Relaxed point defects in Tl9HoTe6 (I4/m)

Each is one defect in a periodic cell, named by the atoms that it adds and removes. Nearby atoms may have rearranged, and its site needn't be the most stable one. Unless it was free, the lattice is the bulk crystal's, which may come from another functional.

Ho in place of one Te atom (Ho5Te23Tl36, charge +4, atomic moments summing to 0.4 μB), loosely relaxed in r2SCAN+rVV10:
64
Lattice="-8.8669 -8.8669 0 8.8669 -8.8669 0 0 0 13.1355" pbc="T T T"
Tl 0.054 -8.868 0.01
Te 5.831 -7.406 0.041
Te -2.975 -7.264 0.086
Tl -8.646 -8.772 0.208
Te -1.392 -2.948 0.274
Te 2.365 -14.503 1.112
Tl 3.061 -7.727 2.019
Tl -1.223 -14.55 2.119
Tl -2.888 -10.337 2.052
Tl -0.949 -5.856 2.143
Tl 1.485 -3.087 2.213
Tl -5.652 -8.326 2.347
Tl 1.121 -11.649 2.353
Tl 5.993 -9.93 2.412
Te -4.326 -13.379 3.003
Te -8.803 -8.828 3.522
Te 0.003 -8.764 3.622
Tl 1.264 -14.591 4.506
Tl 5.558 -7.382 4.512
Tl -1.144 -3.319 4.525
Tl 3.144 -10.055 4.575
Tl -3.063 -7.7 4.559
Tl 1.483 -5.686 4.578
Tl -1.333 -12.033 4.724
Tl -5.373 -10.504 4.731
Te 6.054 -10.229 6.39
Te -1.381 -14.885 6.608
Tl 4.343 -13.364 6.58
Ho 8.837 -8.871 6.575
Te -6.067 -7.554 6.625
Te -1.41 -6 6.611
Tl 4.39 -4.455 6.623
Te 1.336 -11.6 6.695
Ho 0.004 -8.79 6.679
Te 2.884 -7.534 6.723
Te 1.289 -2.797 6.657
Te -2.766 -10.169 6.836
Tl 3.787 -10.113 8.536
Tl -1.463 -3.204 8.626
Tl 1.233 -14.649 8.653
Tl 1.3 -5.477 8.694
Tl -5.699 -10.126 8.806
Tl -3.352 -7.385 8.754
Tl 5.75 -7.363 8.894
Tl -1.776 -12.556 8.997
Te -0.009 -0.111 9.648
Tl 0.97 -11.063 9.709
Te -0.144 -8.395 9.727
Te 4.304 -4.539 10.017
Te 4.129 -13.372 10.194
Tl -2.959 -9.907 11.016
Tl 3.05 -7.773 11.006
Tl 1.206 -3.056 11.104
Tl -0.891 -15.223 11.191
Tl 5.965 -10.064 11.174
Tl -1.199 -5.603 11.161
Tl -5.84 -7.606 11.411
Ho 1.411 -13.084 11.881
Te -1.355 -12.121 12.898
Te 3.01 -10.722 13.062
Te -5.595 -10.613 13.097
Te 1.628 -5.793 13.101
Ho 4.527 -4.589 13.054
Ho -4.032 -4.356 13.067

Ho in place of one Tl atom (Ho5Te24Tl35, charge +2), loosely relaxed in r2SCAN+rVV10:
64
Lattice="-8.8669 -8.8669 0 8.8669 -8.8669 0 0 0 13.1355" pbc="T T T"
Ho 4.358 -13.337 0.115
Te 3.089 -10.496 0.133
Te 5.807 -7.249 0.091
Te -1.677 -3.143 0.147
Tl -3.126 -10.078 1.971
Tl -5.765 -7.779 2.028
Tl -1.254 -14.491 2.073
Tl 1.069 -11.849 2.15
Tl 5.842 -9.955 2.128
Tl 3.012 -7.684 2.113
Tl -1.106 -5.85 2.079
Tl 1.329 -3.011 2.12
Te -4.476 -13.22 3.059
Te 3.938 -13.526 3.262
Te 0.012 -8.915 3.444
Te 0.17 -17.318 3.544
Tl -1.526 -11.953 4.407
Tl 3.261 -10.281 4.416
Tl -3.143 -7.594 4.427
Tl 5.667 -7.42 4.436
Tl -1.338 -3.276 4.438
Tl -5.551 -10.251 4.494
Tl 1.459 -5.661 4.456
Ho 1.288 -14.556 4.667
Te 1.334 -11.877 6.382
Te 6.062 -10.134 6.446
Te -1.234 -14.827 6.511
Ho 0.018 -8.914 6.508
Te -6.015 -7.424 6.546
Te -1.267 -6.057 6.479
Te 1.298 -2.813 6.477
Te -2.858 -10.174 6.643
Te 2.847 -7.594 6.562
Tl 4.393 -4.448 6.62
Ho 0.007 -0.006 6.592
Tl -4.303 -4.412 6.69
Tl 3.175 -10.247 8.591
Tl -1.351 -3.123 8.629
Tl -1.403 -12.181 8.691
Tl -5.727 -10.221 8.695
Tl 5.727 -7.545 8.662
Tl -3.03 -7.428 8.72
Tl 1.243 -5.767 8.664
Tl 1.403 -14.514 8.789
Te -0.012 -17.718 9.63
Te 0.057 -8.884 9.575
Te 4.424 -4.466 10.041
Te 4.44 -13.288 10.184
Tl -3.014 -10.058 10.957
Tl -5.692 -7.616 11.032
Tl 3.13 -7.634 11.004
Tl 1.247 -3.193 11.021
Tl -1.219 -14.714 11.055
Tl 1.259 -11.982 11.09
Tl 5.725 -10.171 11.12
Tl -1.305 -5.657 11.087
Te -5.765 -10.501 13.034
Tl 0.001 -8.863 13.037
Te 1.556 -14.69 13.101
Te -1.608 -11.965 13.068
Te -3.079 -7.252 13.129
Te 1.605 -5.777 13.119
Ho 4.44 -4.44 13.113
Tl 0.031 -0.032 13.094

Tl in place of one Te atom (Ho4Te23Tl37, charge +1), loosely relaxed in r2SCAN+rVV10:
64
Lattice="-8.8669 -8.8669 0 8.8669 -8.8669 0 0 0 13.1355" pbc="T T T"
Te 1.623 -14.655 0.024
Tl 0.056 -8.878 0.031
Te 1.605 -5.742 -0.001
Tl -8.841 -8.854 0.228
Tl 1.228 -11.834 2.012
Tl 5.629 -10.221 2.008
Tl -3.048 -10.099 1.966
Tl -1.429 -14.502 2.092
Tl -5.754 -7.774 2.127
Tl -1.201 -5.678 2.082
Tl 1.369 -3.06 2.11
Tl 3.172 -7.582 2.161
Te 4.419 -4.443 2.965
Te 4.394 -13.272 3.076
Te 0.001 -8.808 3.52
Tl -8.46 -8.896 3.78
Tl 1.401 -14.264 4.316
Tl -1.306 -11.91 4.443
Tl -5.372 -10.376 4.43
Tl 6.055 -7.862 4.426
Tl -3.098 -7.597 4.398
Tl -1.477 -3.14 4.41
Tl 3.145 -10.187 4.459
Tl 1.332 -5.638 4.473
Te -6.379 -7.656 6.277
Tl 4.43 -4.48 6.45
Te 1.202 -2.659 6.384
Te -1.356 -5.973 6.525
Tl -4.526 -4.586 6.533
Te -1.417 -14.882 6.632
Te 1.297 -11.696 6.553
Te 5.855 -10.302 6.627
Te -2.827 -10.182 6.617
Ho 0.025 -8.823 6.606
Te 2.853 -7.516 6.589
Ho 8.549 -8.886 6.963
Tl -5.716 -10.128 8.535
Tl 1.335 -14.575 8.551
Tl 1.339 -5.534 8.571
Tl -1.443 -12.163 8.744
Tl 3.191 -10.217 8.689
Tl -3.121 -7.439 8.711
Tl -1.514 -3.407 8.703
Tl 5.466 -7.315 8.772
Te -0.049 -8.802 9.651
Te -8.801 -8.831 9.912
Te -4.421 -4.498 10.032
Te 4.388 -4.433 9.953
Tl 1.318 -12.094 10.985
Tl -3.034 -10.025 10.961
Tl 5.872 -10.013 10.994
Tl 2.977 -7.684 11.041
Tl -5.729 -7.637 11.045
Tl 1.199 -3.06 11.003
Tl -1.14 -14.739 11.052
Tl -1.084 -5.844 11.085
Te -1.595 -12.012 13.042
Ho 4.428 -4.437 13.014
Te -5.752 -10.458 13.088
Te 3.164 -10.514 13.074
Te -3.002 -7.288 13.131
Te 5.758 -7.264 13.081
Ho -4.403 -4.498 13.104
Te -1.603 -3.107 13.114

Tl in place of one Te atom (Ho4Te23Tl37, charge +3), loosely relaxed in r2SCAN+rVV10:
64
Lattice="-8.8669 -8.8669 0 8.8669 -8.8669 0 0 0 13.1355" pbc="T T T"
Te -1.607 -12.038 0.022
Te 3.141 -10.487 0.002
Te -3.076 -7.295 0
Tl 0.008 -17.712 0.258
Tl 1.257 -11.96 2.049
Tl 5.707 -10.217 2.026
Tl 2.967 -7.725 1.985
Tl -5.68 -7.583 2.05
Tl -1.204 -5.772 2.021
Tl 1.304 -3.182 2.029
Tl -1.437 -14.491 2.065
Tl -3.116 -10.138 2.054
Te -4.396 -4.415 3.033
Te 4.405 -4.426 3.021
Te 0.033 -8.894 3.47
Tl 8.273 -8.421 3.919
Tl 1.543 -14.369 4.429
Tl -1.265 -11.99 4.413
Tl 3.185 -10.27 4.409
Tl -3.11 -7.573 4.421
Tl 1.387 -5.702 4.445
Tl -1.327 -3.378 4.445
Tl -5.568 -10.278 4.459
Tl 5.222 -7.329 4.469
Te -1.233 -15.055 6.414
Te 6.225 -10.082 6.371
Te 1.348 -11.738 6.507
Te -2.849 -10.203 6.513
Ho -0.002 -8.878 6.544
Te -6.089 -7.571 6.547
Te -1.324 -6.028 6.536
Tl -4.39 -4.413 6.518
Tl -4.409 -13.255 6.556
Te 2.864 -7.529 6.605
Te 1.337 -2.74 6.556
Ho -8.779 -8.889 7.195
Tl -1.374 -12.152 8.613
Tl 3.209 -10.223 8.632
Tl 5.62 -7.426 8.634
Tl -1.482 -3.301 8.618
Tl 1.425 -14.415 8.656
Tl -5.501 -10.279 8.688
Tl -3.237 -7.448 8.661
Tl 1.354 -5.591 8.668
Te 0.036 -8.902 9.586
Te -4.451 -4.476 9.986
Te 4.447 -4.475 9.975
Te -8.846 -8.846 10.1
Tl -1.22 -14.676 11.031
Tl -2.976 -10.051 11.032
Tl 5.828 -10.026 11.011
Tl -5.766 -7.675 11.037
Tl 3.078 -7.687 10.982
Tl -1.213 -5.851 10.974
Tl 1.204 -3.074 11.012
Tl 1.235 -12.006 11.053
Ho 4.407 -4.47 13.034
Te 1.606 -14.645 13.111
Te -5.744 -10.494 13.111
Tl -0.004 -8.916 13.096
Te 5.766 -7.291 13.096
Te 1.574 -5.783 13.057
Ho -4.415 -4.465 13.055
Te -1.596 -3.124 13.067

Tl in place of one Te atom (Ho4Te23Tl37, charge -1), relaxed in r2SCAN+rVV10:
64
Lattice="-8.8669 -8.8669 0 8.8669 -8.8669 0 0 0 13.1355" pbc="T T T"
Te -1.622 -11.963 0.004
Tl 1.619 -14.553 0.115
Tl -8.82 -8.827 0.054
Tl -5.825 -7.854 1.949
Tl -1.114 -14.673 1.968
Tl 1.257 -11.836 1.98
Tl 5.758 -10.171 2.104
Tl -3.123 -10.139 2.104
Tl 3.028 -7.638 2.089
Tl -1.253 -5.75 2.133
Tl 1.201 -3.033 2.075
Te 4.344 -13.346 2.982
Te 4.349 -4.379 3.062
Te 0.011 -8.854 3.501
Te 0.006 -0.023 3.496
Tl 1.394 -14.494 4.37
Tl -1.341 -12.087 4.382
Tl 3.123 -10.201 4.428
Tl 5.697 -7.479 4.373
Tl -5.682 -10.22 4.459
Tl -3.215 -7.624 4.471
Tl 1.399 -5.592 4.508
Tl -1.333 -3.169 4.515
Te -1.362 -14.873 6.538
Tl 4.397 -13.253 6.506
Te 1.334 -11.692 6.545
Te -6.047 -7.499 6.54
Tl -4.45 -13.273 6.568
Te -2.816 -10.256 6.606
Te 6.015 -10.142 6.554
Ho -0.016 -8.888 6.587
Ho 8.821 -8.834 6.565
Te 2.833 -7.559 6.602
Te -1.374 -6.047 6.593
Te 1.3 -2.795 6.58
Tl 1.305 -5.673 8.624
Tl -1.44 -3.262 8.633
Tl 1.296 -14.555 8.678
Tl 3.167 -10.192 8.713
Tl -5.743 -10.084 8.724
Tl -3.353 -7.459 8.669
Tl -1.368 -12.247 8.795
Tl 5.766 -7.302 8.844
Te 0.014 -17.709 9.64
Te 0.011 -8.855 9.65
Te -4.473 -13.242 10.039
Te -4.451 -4.49 10.015
Tl -2.993 -10.053 10.96
Tl 5.931 -9.998 10.991
Tl 3.072 -7.619 10.997
Tl -1.221 -5.873 10.972
Tl 1.228 -3.142 10.991
Tl 1.372 -12.072 11.146
Tl -5.776 -7.681 11.305
Tl -0.93 -14.787 11.369
Te -5.748 -10.52 13.079
Te 3.168 -10.385 13.098
Tl 0.007 -8.867 13.118
Te -3.034 -7.301 13.133
Te 5.755 -7.271 13.114
Te 1.589 -5.765 13.098
Ho 4.461 -4.46 13.114
Ho -4.335 -4.42 13.07
Te -1.576 -3.136 13.112

Tl in place of one Te atom (Ho4Te23Tl37, charge -3), relaxed in r2SCAN+rVV10:
64
Lattice="-8.8669 -8.8669 0 8.8669 -8.8669 0 0 0 13.1355" pbc="T T T"
Tl 0.056 -17.661 0.005
Ho -4.393 -13.302 0.023
Te -1.623 -11.96 0.042
Te 1.604 -5.77 0.045
Te -1.655 -3.185 0.027
Tl 1.525 -14.644 0.063
Tl -1.05 -14.727 1.986
Tl 1.411 -12.082 1.98
Tl -5.906 -7.682 2.012
Tl 5.766 -10.11 2.068
Tl -3.172 -10.038 2.076
Tl 2.998 -7.762 2.101
Tl 1.191 -3.018 2.086
Tl -1.274 -5.78 2.165
Te -4.416 -4.432 3.059
Te 4.354 -4.374 3.091
Te -0.022 -8.852 3.466
Te 0.005 -0.022 3.501
Tl -1.318 -12.031 4.286
Tl 5.685 -7.409 4.333
Tl 1.418 -14.454 4.416
Tl 3.128 -10.323 4.411
Tl -5.689 -10.175 4.431
Tl -3.297 -7.623 4.477
Tl 1.386 -5.587 4.454
Tl -1.343 -3.136 4.48
Te -1.367 -14.875 6.539
Ho -0.035 -8.87 6.544
Te -1.397 -6.02 6.513
Te 1.309 -2.797 6.541
Tl -4.447 -13.266 6.563
Tl 4.405 -13.238 6.561
Te 1.3 -11.682 6.597
Te -2.822 -10.232 6.555
Te 6.001 -10.152 6.572
Ho 8.802 -8.844 6.557
Te 2.814 -7.55 6.565
Te -6.078 -7.5 6.588
Tl 1.265 -5.662 8.567
Tl -1.402 -3.272 8.609
Tl 1.294 -14.577 8.726
Tl -5.695 -10.076 8.702
Tl -3.293 -7.386 8.74
Tl -1.437 -12.217 8.805
Tl 3.097 -10.121 8.75
Tl 5.857 -7.212 8.982
Te -8.824 -8.892 9.612
Te -0.045 -8.806 9.613
Te -4.382 -4.441 10.024
Te 4.328 -4.386 10.078
Tl -3.066 -9.993 11.031
Tl 5.923 -10.033 10.989
Tl 3.063 -7.54 10.992
Tl -1.149 -5.806 11.045
Tl 1.234 -3.145 11.025
Tl 1.328 -12.175 11.124
Tl -5.847 -7.521 11.155
Tl -0.907 -14.802 11.272
Te -5.774 -10.506 13.106
Te 3.17 -10.429 13.059
Tl 0.028 -8.945 13.109
Te -3.023 -7.283 13.098
Te 5.708 -7.261 13.102
Ho -4.462 -4.479 13.097

Tl in place of one Te atom (Ho4Te23Tl37, charge +2, atomic moments summing to 0.4 μB), loosely relaxed in r2SCAN+rVV10:
64
Lattice="-8.8669 -8.8669 0 8.8669 -8.8669 0 0 0 13.1355" pbc="T T T"
Tl 0.012 -8.893 0.013
Tl 0.02 -17.706 0.245
Tl 1.234 -11.9 2
Tl 5.663 -10.195 2.034
Tl -3.091 -10.115 1.956
Tl -1.405 -14.523 2.103
Tl 3.073 -7.657 2.076
Tl -5.686 -7.612 2.088
Tl -1.236 -5.713 2.06
Tl 1.364 -3.127 2.086
Te 4.396 -13.283 3.029
Te 4.431 -4.456 2.984
Te 0.01 -8.831 3.509
Tl -8.423 -8.926 3.874
Tl 1.389 -14.274 4.41
Tl -1.285 -11.891 4.413
Tl -5.346 -10.402 4.442
Tl 3.134 -10.253 4.431
Tl -3.106 -7.622 4.431
Tl 1.359 -5.662 4.449
Tl -1.464 -3.251 4.425
Tl 5.659 -7.628 4.51
Te -6.321 -7.658 6.357
Te 1.234 -2.671 6.403
Te -1.346 -5.984 6.503
Tl -4.498 -4.563 6.517
Tl 4.443 -4.446 6.492
Te -1.373 -14.918 6.575
Te 1.319 -11.692 6.564
Te 5.925 -10.263 6.567
Te -2.814 -10.182 6.604
Ho 0.042 -8.825 6.594
Te 2.883 -7.51 6.581
Ho 8.619 -8.889 7.055
Tl 1.372 -14.52 8.588
Tl -5.659 -10.185 8.57
Tl 1.349 -5.537 8.584
Tl -1.443 -12.182 8.711
Tl 3.249 -10.238 8.675
Tl -3.136 -7.441 8.695
Tl 5.51 -7.333 8.746
Tl -1.512 -3.383 8.684
Te -0.037 -8.784 9.641
Te -8.812 -8.853 9.993
Te -4.434 -4.468 9.989
Te 4.404 -4.443 9.958
Tl -1.16 -14.733 11.036
Tl 1.277 -12.018 10.979
Tl -3.03 -10.037 10.976
Tl 5.866 -9.989 11.013
Tl 2.993 -7.689 11.01
Tl -5.745 -7.645 11.022
Tl 1.195 -3.068 11.02
Tl -1.117 -5.819 11.066
Ho 4.421 -4.447 13.02
Te 1.612 -14.631 13.104
Te -1.605 -12.023 13.065
Te -5.752 -10.469 13.095
Te 3.137 -10.481 13.091
Te -3.058 -7.277 13.11
Te 5.766 -7.267 13.089
Te 1.591 -5.764 13.126
Ho -4.41 -4.452 13.054
Te -1.603 -3.096 13.111

Tl in place of one Te atom (Ho4Te23Tl37, charge -2, atomic moments summing to 0.4 μB), relaxed in r2SCAN+rVV10:
64
Lattice="-8.8669 -8.8669 0 8.8669 -8.8669 0 0 0 13.1355" pbc="T T T"
Te -1.618 -11.966 0.004
Tl -8.814 -8.814 0.041
Te -1.611 -3.17 -0.001
Tl 1.557 -14.61 0.086
Tl -1.095 -14.686 1.96
Tl 1.355 -11.962 1.989
Tl -5.838 -7.757 1.974
Tl 5.76 -10.154 2.087
Tl -3.143 -10.12 2.093
Tl 3.042 -7.675 2.081
Tl -1.251 -5.759 2.145
Tl 1.206 -3.035 2.071
Te -4.442 -4.443 3.043
Te 4.35 -4.398 3.055
Te -0.005 -8.846 3.499
Te 0.01 -0.02 3.501
Tl 1.409 -14.479 4.384
Tl -1.32 -12.068 4.352
Tl -5.687 -10.207 4.442
Tl 3.12 -10.236 4.424
Tl 5.708 -7.473 4.365
Tl -3.231 -7.641 4.468
Tl 1.384 -5.611 4.488
Tl -1.325 -3.156 4.494
Te -1.363 -14.877 6.54
Tl 4.408 -13.251 6.517
Te 1.322 -11.685 6.571
Te -2.813 -10.253 6.576
Te 6.009 -10.154 6.557
Ho -0.022 -8.879 6.581
Ho 8.814 -8.843 6.566
Te 2.828 -7.557 6.598
Te -6.063 -7.503 6.556
Te -1.382 -6.037 6.564
Tl 4.411 -4.42 6.557
Te 1.306 -2.798 6.572
Tl 1.284 -5.663 8.61
Tl -1.43 -3.267 8.627
Tl 1.315 -14.559 8.693
Tl 3.162 -10.173 8.724
Tl -5.7 -10.091 8.702
Tl -3.338 -7.425 8.691
Tl -1.413 -12.25 8.815
Tl 5.827 -7.238 8.945
Te -8.837 -8.877 9.629
Te -0.013 -8.847 9.644
Te -4.418 -4.475 10.028
Te 4.348 -4.375 10.044
Tl -3.024 -10.006 10.999
Tl 5.927 -10.016 11.002
Tl 3.056 -7.601 10.985
Tl -1.196 -5.847 11.002
Tl 1.227 -3.13 11.006
Tl 1.348 -12.126 11.13
Tl -5.824 -7.605 11.23
Tl -0.9 -14.812 11.286
Ho -4.397 -13.314 13.116
Te -5.754 -10.509 13.093
Te 3.171 -10.41 13.077
Tl 0.023 -8.905 13.133
Te -3.022 -7.293 13.127
Te 5.736 -7.266 13.095
Te 1.6 -5.768 13.121
Ho -4.402 -4.451 13.103

Te in place of one Ho atom (Ho7Te49Tl72, charge +1), relaxed in r2SCAN+rVV10:
128
Lattice="-17.7339 0 0 0 -17.7339 0 -8.8669 -8.8669 13.1355" pbc="T T T"
Te -11.981 -16.144 0.016
Te -3.111 -16.142 0.012
Te -7.282 -14.628 0.008
Te -10.457 -11.979 0.005
Te -11.982 -7.274 0.022
Te -3.114 -7.275 0.024
Te -7.279 -5.756 0.009
Te -10.458 -3.108 0.006
Tl -17.728 -0.009 0.012
Tl -8.868 -0.001 0.004
Tl -11.953 -18.995 2.108
Tl -3.103 -19.003 2.098
Tl -14.664 -16.515 2.105
Tl -5.816 -16.538 2.1
Tl -18.992 -14.599 2.112
Tl -10.117 -14.626 2.12
Tl -16.522 -11.891 2.081
Tl -7.655 -11.893 2.09
Tl -11.953 -10.132 2.103
Tl -3.091 -10.126 2.094
Tl -14.677 -7.668 2.095
Tl -5.82 -7.671 2.107
Tl -18.973 -5.761 2.107
Tl -10.113 -5.756 2.118
Tl -16.513 -3.053 2.082
Tl -7.647 -3.027 2.09
Te -13.301 -13.305 3.079
Te -4.406 -13.299 3.078
Te -13.309 -4.418 3.078
Te -4.41 -4.407 3.08
Te -17.756 -17.75 3.508
Te -8.874 -17.742 3.497
Te -17.75 -8.878 3.496
Te -8.877 -8.876 3.477
Tl -12.054 -7.549 4.439
Tl -3.197 -7.535 4.443
Tl -7.484 -5.633 4.449
Tl -14.519 -19.148 4.467
Tl -5.667 -19.143 4.481
Tl -12.046 -16.423 4.468
Tl -3.201 -16.411 4.455
Tl -16.354 -14.489 4.45
Tl -7.472 -14.496 4.453
Tl -19.071 -12.007 4.462
Tl -10.218 -12.044 4.45
Tl -14.515 -10.281 4.467
Tl -5.644 -10.281 4.468
Tl -16.354 -5.649 4.46
Tl -19.1 -3.195 4.459
Tl -10.223 -3.178 4.456
Te -19.036 -14.901 6.546
Te -10.167 -14.888 6.54
Te -19.061 -6.023 6.544
Te -10.202 -6.027 6.542
Tl -4.456 -22.152 6.572
Te -16.435 -20.566 6.589
Te -7.571 -20.581 6.588
Te -20.579 -19.068 6.572
Te -11.718 -19.064 6.561
Te -17.732 -17.739 6.573
Ho -8.868 -17.735 6.565
Te -14.894 -16.405 6.561
Te -6.018 -16.406 6.57
Tl -22.145 -13.286 6.57
Tl -13.284 -13.319 6.555
Te -16.411 -11.714 6.583
Te -7.539 -11.709 6.586
Te -20.585 -10.174 6.571
Te -11.71 -10.21 6.563
Ho -17.735 -8.868 6.564
Ho -8.869 -8.868 6.564
Te -14.885 -7.563 6.56
Te -6.027 -7.527 6.566
Tl -13.325 -4.452 6.558
Tl -12.066 -16.326 8.649
Tl -16.402 -23.465 8.667
Tl -7.519 -23.427 8.678
Tl -19.126 -20.993 8.682
Tl -10.264 -20.975 8.676
Tl -14.524 -19.065 8.681
Tl -23.424 -19.049 8.662
Tl -20.951 -16.323 8.664
Tl -7.513 -14.558 8.674
Tl -16.37 -14.536 8.672
Tl -19.115 -12.086 8.67
Tl -10.252 -12.103 8.68
Tl -23.416 -10.189 8.688
Tl -14.541 -10.201 8.684
Tl -20.957 -7.453 8.664
Tl -12.094 -7.455 8.663
Te -17.714 -17.724 9.626
Te -8.863 -17.728 9.634
Te -17.719 -8.854 9.633
Te -8.86 -8.86 9.65
Te -13.325 -13.329 10.048
Te -22.171 -22.166 10.05
Te -13.334 -22.169 10.05
Te -22.161 -13.318 10.051
Tl -10.081 -23.578 11.04
Tl -16.482 -20.872 11.017
Tl -7.62 -20.844 11.01
Tl -20.808 -18.955 11.026
Tl -11.915 -18.929 11.033
Tl -23.518 -16.474 11.021
Tl -14.632 -16.465 11.031
Tl -18.958 -14.68 11.048
Tl -10.087 -14.708 11.04
Tl -16.497 -11.971 11.025
Tl -7.621 -11.98 11.01
Tl -20.792 -10.067 11.035
Tl -11.916 -10.066 11.021
Tl -23.519 -7.608 11.028
Tl -14.647 -7.61 11.035
Tl -18.946 -23.582 11.053
Te -25.012 -23.492 13.125
Ho -22.168 -22.169 13.132
Ho -13.302 -22.166 13.132
Te -10.454 -20.843 13.122
Te -23.489 -19.326 13.115
Te -14.628 -19.325 13.118
Tl -17.744 -17.727 13.122
Tl -8.867 -17.736 13.129
Te -25.012 -14.628 13.123
Ho -22.169 -13.3 13.132
Ho -13.302 -13.3 13.132
Te -10.455 -11.979 13.12
Te -23.49 -10.461 13.107
Te -14.622 -10.459 13.106

Tl in place of one Ho atom (Ho7Te48Tl73, charge -2), relaxed in r2SCAN+rVV10:
128
Lattice="-17.7339 0 0 0 -17.7339 0 -8.8669 -8.8669 13.1355" pbc="T T T"
Tl -8.864 -17.73 0.002
Te -3.119 -16.135 0.012
Te -7.271 -14.633 0.021
Te -10.463 -11.981 0.011
Te -14.638 -10.472 0.008
Tl -8.872 -8.866 0.037
Te -11.979 -7.275 0.031
Te -3.102 -7.268 0.038
Te -7.276 -5.753 0.003
Ho -4.434 -4.434 -0.001
Te -10.466 -3.096 0.029
Tl -12.005 -19.001 2.143
Tl -3.073 -18.99 2.11
Tl -14.686 -16.524 2.109
Tl -5.772 -16.517 2.143
Tl -18.966 -14.634 2.112
Tl -10.113 -14.631 2.124
Tl -16.509 -11.944 2.133
Tl -7.656 -11.892 2.094
Tl -11.961 -10.139 2.114
Tl -3.072 -10.125 2.105
Tl -14.69 -7.669 2.105
Tl -5.818 -7.67 2.105
Tl -18.995 -5.707 2.149
Tl -10.126 -5.74 2.122
Tl -16.505 -3.025 2.095
Tl -7.653 -3.019 2.094
Te -13.317 -13.299 3.07
Te -4.427 -13.308 3.063
Te -13.295 -4.403 3.066
Te -4.415 -4.427 3.066
Te -17.743 -17.744 3.24
Te -8.879 -17.745 3.492
Te -17.74 -8.881 3.489
Te -8.884 -8.876 3.523
Tl -12.047 -16.389 4.45
Tl -16.326 -5.645 4.436
Tl -5.652 -19.156 4.459
Tl -14.63 -19.055 4.549
Tl -3.055 -16.461 4.516
Tl -16.421 -14.615 4.545
Tl -7.479 -14.499 4.474
Tl -19.109 -12.041 4.456
Tl -10.225 -12.03 4.476
Tl -14.52 -10.276 4.485
Tl -5.658 -10.289 4.482
Tl -12.041 -7.539 4.455
Tl -3.18 -7.546 4.452
Tl -7.482 -5.649 4.461
Tl -10.215 -3.158 4.463
Tl -19.017 -3.061 4.516
Te -20.799 -19.154 6.547
Te -19.056 -6.039 6.545
Te -10.156 -6.02 6.546
Te -16.323 -20.804 6.571
Te -7.557 -20.577 6.581
Te -11.696 -19.055 6.567
Tl -17.735 -17.736 6.57
Ho -8.866 -17.735 6.567
Te -6.037 -16.415 6.567
Te -14.669 -16.316 6.588
Te -10.176 -14.893 6.553
Te -19.145 -14.665 6.564
Tl -13.292 -13.282 6.573
Tl -4.45 -13.302 6.574
Te -16.413 -11.698 6.587
Te -7.578 -11.715 6.589
Te -20.582 -10.184 6.569
Te -11.716 -10.163 6.573
Ho -17.733 -8.868 6.566
Ho -8.868 -8.868 6.568
Te -14.885 -7.551 6.564
Te -6.018 -7.573 6.562
Tl -4.443 -4.454 6.557
Tl -13.283 -4.433 6.558
Tl -19.055 -20.863 8.589
Tl -14.676 -19.008 8.618
Tl -20.837 -16.414 8.587
Tl -16.446 -14.668 8.618
Tl -20.948 -7.459 8.648
Tl -12.082 -7.444 8.65
Tl -16.359 -23.429 8.676
Tl -7.509 -23.439 8.659
Tl -10.255 -20.971 8.661
Tl -23.421 -19.081 8.686
Tl -12.082 -16.312 8.676
Tl -7.517 -14.578 8.672
Tl -19.141 -12.09 8.697
Tl -10.253 -12.087 8.674
Tl -23.425 -10.197 8.678
Tl -14.555 -10.191 8.679
Te -8.855 -17.724 9.642
Te -17.729 -8.856 9.644
Te -8.849 -8.862 9.614
Te -17.725 -17.724 9.896
Te -22.152 -22.171 10.062
Te -13.307 -22.161 10.07
Te -22.173 -13.332 10.067
Te -13.32 -13.308 10.067
Tl -10.077 -23.58 11.039
Tl -18.957 -23.528 11.002
Tl -16.505 -20.833 11.018
Tl -7.622 -20.839 11.01
Tl -11.962 -18.951 10.991
Tl -20.78 -18.945 11.026
Tl -23.462 -16.47 10.992
Tl -14.662 -16.48 11.024
Tl -18.959 -14.71 11.038
Tl -10.079 -14.717 11.041
Tl -16.473 -12.026 10.987
Tl -7.607 -11.996 11.011
Tl -20.776 -10.066 11.028
Tl -11.917 -10.065 11.028
Tl -23.508 -7.599 11.019
Tl -14.664 -7.613 11.026
Te -20.831 -25 13.127
Te -25.005 -23.489 13.122
Ho -22.167 -22.169 13.134
Ho -13.301 -22.168 13.133
Te -10.464 -20.837 13.112
Te -14.616 -19.334 13.121
Tl -8.87 -17.739 13.133
Te -24.999 -14.639 13.104
Ho -22.166 -13.302 13.134
Te -10.457 -11.982 13.13
Te -23.486 -10.461 13.101
Te -14.632 -10.466 13.097
Tl -8.863 -8.871 13.1
